Relaxed structures: Fm-3m Al(111) on Pnma Mg2SiO4(010)

14 cells of Al(111) on 2 of Mg2SiO4(010), with [1-21] along [001]; the film is strained by +2.8% and −2.7% in the plane and +0.3% along its normal. The learned potential PET-MAD placed the film on the substrate, for up to three pairs of terminations. DFT then relaxed up to 6 Å on each side of the interface, with the rest of the substrate held and the rest of the film rigid, and the same atoms of each slab alone.

The interface (Al84Mg56O112Si28), relaxed in r2SCAN+rVV10:
280
Lattice="4.7394 0 0 0 20.2313 0 0 0 48" pbc="T T F"
O 1.062 3.768 6.786
O 1.062 13.884 6.786
Mg 2.086 5.651 6.932
Mg 2.086 15.766 6.932
O 1.823 7.704 7.091
O 1.823 17.82 7.091
O 1.594 0.414 7.893
O 1.594 10.529 7.893
O 3.362 4.26 8.049
Si 2.214 9.009 8.047
O 3.362 14.375 8.049
Si 2.214 19.125 8.047
Si 0.249 4.173 8.113
Si 0.249 14.289 8.113
Mg 2.242 2.263 8.182
O 3.809 9.069 8.174
Mg 2.242 12.379 8.182
O 3.809 19.185 8.174
O 0.855 5.669 8.418
O 0.855 15.784 8.418
Mg 0.11 7.458 8.508
Mg 0.11 17.574 8.508
Mg 0.117 0.087 9.426
O 0.948 3.333 9.359
Mg 0.117 10.203 9.426
O 0.948 13.449 9.359
O 1.416 8.575 9.48
O 1.416 18.69 9.48
Mg 2.311 5 9.706
Mg 2.311 15.116 9.706
O 3.425 1.701 9.794
O 3.425 11.817 9.794
O 3.618 6.706 9.89
O 3.618 16.821 9.89
Si 2.749 0.947 11.093
O 1.131 0.96 11.079
Mg 0.035 2.769 11.129
O 3.674 4.487 11.131
Si 4.374 5.991 11.147
Mg 2.36 7.91 11.119
O 3.479 9.595 11.11
O 1.131 11.076 11.079
Si 2.749 11.063 11.093
Mg 0.035 12.885 11.129
O 3.674 14.603 11.131
Si 4.374 16.106 11.147
Mg 2.36 18.026 11.119
O 3.479 19.711 11.11
O 1.244 5.959 11.161
O 1.244 16.075 11.161
O 3.432 1.654 12.427
O 3.677 6.712 12.427
O 3.432 11.77 12.427
O 3.677 16.828 12.427
Mg 0 0 12.614
Mg 2.37 5.058 12.614
Mg 0 10.116 12.614
Mg 2.37 15.174 12.614
O 1.063 3.404 12.801
O 1.307 8.461 12.801
O 1.063 13.519 12.801
O 1.307 18.577 12.801
O 1.316 0.549 14.099
Mg 2.41 2.262 14.099
Si 0.347 4.107 14.099
O 3.471 4.131 14.099
O 1.053 5.607 14.099
Mg 4.699 7.32 14.099
Si 2.022 9.165 14.099
O 3.638 9.189 14.099
O 1.316 10.665 14.099
Mg 2.41 12.378 14.099
Si 0.347 14.222 14.099
O 3.471 14.247 14.099
O 1.053 15.723 14.099
Mg 4.699 17.436 14.099
Si 2.022 19.28 14.099
O 3.638 19.305 14.099
O 1.063 3.404 15.398
O 1.307 8.461 15.398
O 1.063 13.519 15.398
O 1.307 18.577 15.398
Mg 0 0 15.584
Mg 2.37 5.058 15.584
Mg 0 10.116 15.584
Mg 2.37 15.174 15.584
O 3.432 1.654 15.771
O 3.677 6.712 15.771
O 3.432 11.77 15.771
O 3.677 16.828 15.771
O 1.101 0.926 17.07
Si 2.717 0.951 17.07
Mg 0.041 2.796 17.07
O 3.686 4.509 17.07
O 1.268 5.984 17.07
Si 4.392 6.009 17.07
Mg 2.329 7.854 17.07
O 3.423 9.567 17.07
O 1.101 11.042 17.07
Si 2.717 11.067 17.07
Mg 0.041 12.912 17.07
O 3.686 14.624 17.07
O 1.268 16.1 17.07
Si 4.392 16.125 17.07
Mg 2.329 17.969 17.07
O 3.423 19.682 17.07
O 3.432 1.654 18.368
O 3.677 6.712 18.368
O 3.432 11.77 18.368
O 3.677 16.828 18.368
Mg 0 0 18.555
Mg 2.37 5.058 18.555
Mg 0 10.116 18.555
Mg 2.37 15.174 18.555
O 1.063 3.404 18.742
O 1.307 8.461 18.742
O 1.063 13.519 18.742
O 1.307 18.577 18.742
O 1.316 0.549 20.04
Mg 2.41 2.262 20.04
Si 0.347 4.107 20.04
O 3.471 4.131 20.04
O 1.053 5.607 20.04
Mg 4.699 7.32 20.04
Si 2.022 9.165 20.04
O 3.638 9.189 20.04
O 1.316 10.665 20.04
Mg 2.41 12.378 20.04
Si 0.347 14.222 20.04
O 3.471 14.247 20.04
O 1.053 15.723 20.04
Mg 4.699 17.436 20.04
Si 2.022 19.28 20.04
O 3.638 19.305 20.04
O 1.063 3.404 21.338
O 1.307 8.461 21.338
O 1.063 13.519 21.338
O 1.307 18.577 21.338
Mg 0 0 21.525
Mg 2.37 5.058 21.525
Mg 0 10.116 21.525
Mg 2.37 15.174 21.525
O 3.432 1.654 21.712
O 3.677 6.712 21.712
O 3.432 11.77 21.712
O 3.677 16.828 21.712
O 1.115 0.943 23.011
Si 2.726 0.939 23.001
Mg 0.029 2.786 22.963
O 3.66 4.498 23.008
O 1.248 5.988 23.032
Si 4.373 5.991 23.004
Mg 2.317 7.897 23.041
O 3.441 9.584 23.04
Si 2.73 11.069 23.027
Mg 0.039 12.905 23.004
O 3.669 14.618 23.018
O 1.253 16.095 23.025
Si 4.378 16.115 23.006
Mg 2.326 18.002 23.021
O 3.439 19.689 23.014
O 1.114 11.07 23.05
O 3.472 1.691 24.261
O 3.662 6.66 24.322
O 3.442 11.819 24.312
O 3.668 16.799 24.315
Mg 2.331 5.079 24.511
Mg 2.345 15.196 24.502
Mg 0.002 0.041 24.6
O 1.022 3.453 24.633
O 1.297 8.486 24.694
Mg 4.732 10.136 24.67
O 1.016 13.583 24.732
O 1.312 18.609 24.662
Mg 2.328 2.268 25.744
Mg 0.026 7.371 25.849
Mg 0.039 17.579 25.835
O 1.454 0.59 25.912
Mg 2.29 12.379 25.867
O 3.643 19.21 25.922
Si 0.301 4.032 25.987
O 3.425 4.057 26.028
O 3.637 9.033 25.978
Si 0.31 14.273 26.043
Si 2.056 19.325 25.976
O 0.988 5.522 26.116
Si 2.045 9.126 26.051
O 1.456 10.642 26.058
O 3.434 14.282 26.062
O 0.994 15.779 26.061
O 1.032 3.129 27.151
O 1.379 8.138 27.191
O 1.348 18.51 27.209
O 1.074 13.513 27.285
Mg 2.353 15.322 27.502
Mg 2.352 4.913 27.572
Al 0.982 2.323 28.898
Al 1.125 19.078 28.93
Al 1.203 7.943 28.979
Al 1.046 13.383 29.205
Al 3.433 0.549 29.526
Al 3.534 6.483 29.646
Al 3.53 9.24 29.731
Al 1.12 10.649 29.724
Al 3.441 12.075 29.726
Al 3.494 17.814 29.711
Al 3.382 3.417 29.827
Al 1.105 16.356 29.847
Al 1.02 4.993 29.948
Al 3.521 14.864 29.871
Al 0.329 0.504 31.91
Al 2.68 19.339 31.936
Al 2.677 1.905 31.979
Al 0.337 3.338 32.028
Al 2.706 4.893 32.042
Al 2.662 7.777 31.966
Al 0.339 9.194 32.015
Al 2.707 10.639 32.026
Al 0.341 12.107 31.996
Al 2.677 13.498 32.037
Al 2.72 16.436 32.038
Al 0.337 17.931 32.014
Al 0.302 6.392 32.066
Al 0.357 14.94 32.07
Al 1.945 0.529 34.327
Al 4.315 1.974 34.327
Al 1.945 3.419 34.327
Al 4.315 4.864 34.327
Al 1.945 6.309 34.327
Al 4.315 7.754 34.327
Al 1.945 9.199 34.327
Al 4.315 10.645 34.327
Al 1.945 12.09 34.327
Al 4.315 13.535 34.327
Al 1.945 14.98 34.327
Al 4.315 16.425 34.327
Al 1.945 17.87 34.327
Al 4.315 19.315 34.327
Al 3.525 0.529 36.63
Al 1.155 1.974 36.63
Al 3.525 3.419 36.63
Al 1.155 4.864 36.63
Al 3.525 6.309 36.63
Al 1.155 7.754 36.63
Al 3.525 9.199 36.63
Al 1.155 10.645 36.63
Al 3.525 12.09 36.63
Al 1.155 13.535 36.63
Al 3.525 14.98 36.63
Al 1.155 16.425 36.63
Al 3.525 17.87 36.63
Al 1.155 19.315 36.63
Al 0.405 0.525 38.925
Al 2.775 1.97 38.925
Al 0.405 3.415 38.925
Al 2.775 4.86 38.925
Al 0.405 6.305 38.925
Al 2.775 7.75 38.925
Al 0.405 9.195 38.925
Al 2.775 10.64 38.925
Al 0.405 12.085 38.925
Al 2.775 13.53 38.925
Al 0.405 14.976 38.925
Al 2.775 16.421 38.925
Al 0.405 17.866 38.925
Al 2.775 19.311 38.925
Al 2.005 0.518 41.245
Al 4.375 1.963 41.245
Al 2.005 3.408 41.245
Al 4.375 4.854 41.245
Al 2.005 6.299 41.245
Al 4.375 7.744 41.245
Al 2.005 9.189 41.245
Al 4.375 10.634 41.245
Al 2.005 12.079 41.245
Al 4.375 13.524 41.245
Al 2.005 14.969 41.245
Al 4.375 16.414 41.245
Al 2.005 17.859 41.245
Al 4.375 19.305 41.245

The strained slab of Fm-3m Al(111) alone (Al84), relaxed in r2SCAN+rVV10:
84
Lattice="4.7394 0 0 0 20.2313 0 0 0 25.6" pbc="T T F"
Al 3.458 0.55 7.036
Al 1.088 1.995 7.035
Al 3.458 3.441 7.035
Al 1.087 4.886 7.036
Al 3.457 6.333 7.036
Al 1.089 7.779 7.033
Al 3.457 9.222 7.035
Al 1.087 10.667 7.035
Al 3.456 12.112 7.036
Al 1.089 13.555 7.037
Al 3.458 15.001 7.036
Al 1.089 16.445 7.036
Al 3.458 17.891 7.036
Al 1.088 19.338 7.037
Al 0.319 0.543 9.355
Al 2.688 1.989 9.354
Al 0.319 3.434 9.355
Al 2.689 4.879 9.355
Al 0.319 6.324 9.355
Al 2.688 7.769 9.355
Al 0.319 9.214 9.354
Al 2.688 10.659 9.355
Al 0.319 12.104 9.355
Al 2.689 13.55 9.355
Al 0.319 14.994 9.354
Al 2.688 16.439 9.355
Al 0.319 17.884 9.355
Al 2.689 19.329 9.355
Al 1.931 0.544 11.649
Al 4.301 1.989 11.649
Al 1.931 3.434 11.649
Al 4.301 4.879 11.649
Al 1.931 6.324 11.649
Al 4.301 7.769 11.649
Al 1.931 9.214 11.649
Al 4.301 10.66 11.649
Al 1.931 12.105 11.649
Al 4.301 13.55 11.649
Al 1.931 14.995 11.649
Al 4.301 16.44 11.649
Al 1.931 17.885 11.649
Al 4.301 19.33 11.649
Al 3.511 0.544 13.952
Al 1.141 1.989 13.952
Al 3.511 3.434 13.952
Al 1.141 4.879 13.952
Al 3.511 6.324 13.952
Al 1.141 7.769 13.952
Al 3.511 9.214 13.952
Al 1.141 10.66 13.952
Al 3.511 12.105 13.952
Al 1.141 13.55 13.952
Al 3.511 14.995 13.952
Al 1.141 16.44 13.952
Al 3.511 17.885 13.952
Al 1.141 19.33 13.952
Al 0.391 0.54 16.247
Al 2.761 1.985 16.247
Al 0.391 3.43 16.247
Al 2.761 4.875 16.247
Al 0.391 6.32 16.247
Al 2.761 7.765 16.247
Al 0.391 9.21 16.247
Al 2.761 10.655 16.247
Al 0.391 12.1 16.247
Al 2.761 13.546 16.247
Al 0.391 14.991 16.247
Al 2.761 16.436 16.247
Al 0.391 17.881 16.247
Al 2.761 19.326 16.247
Al 1.991 0.533 18.567
Al 4.361 1.979 18.567
Al 1.991 3.424 18.567
Al 4.361 4.869 18.567
Al 1.991 6.314 18.567
Al 4.361 7.759 18.567
Al 1.991 9.204 18.567
Al 4.361 10.649 18.567
Al 1.991 12.094 18.567
Al 4.361 13.539 18.567
Al 1.991 14.984 18.567
Al 4.361 16.429 18.567
Al 1.991 17.875 18.567
Al 4.361 19.32 18.567
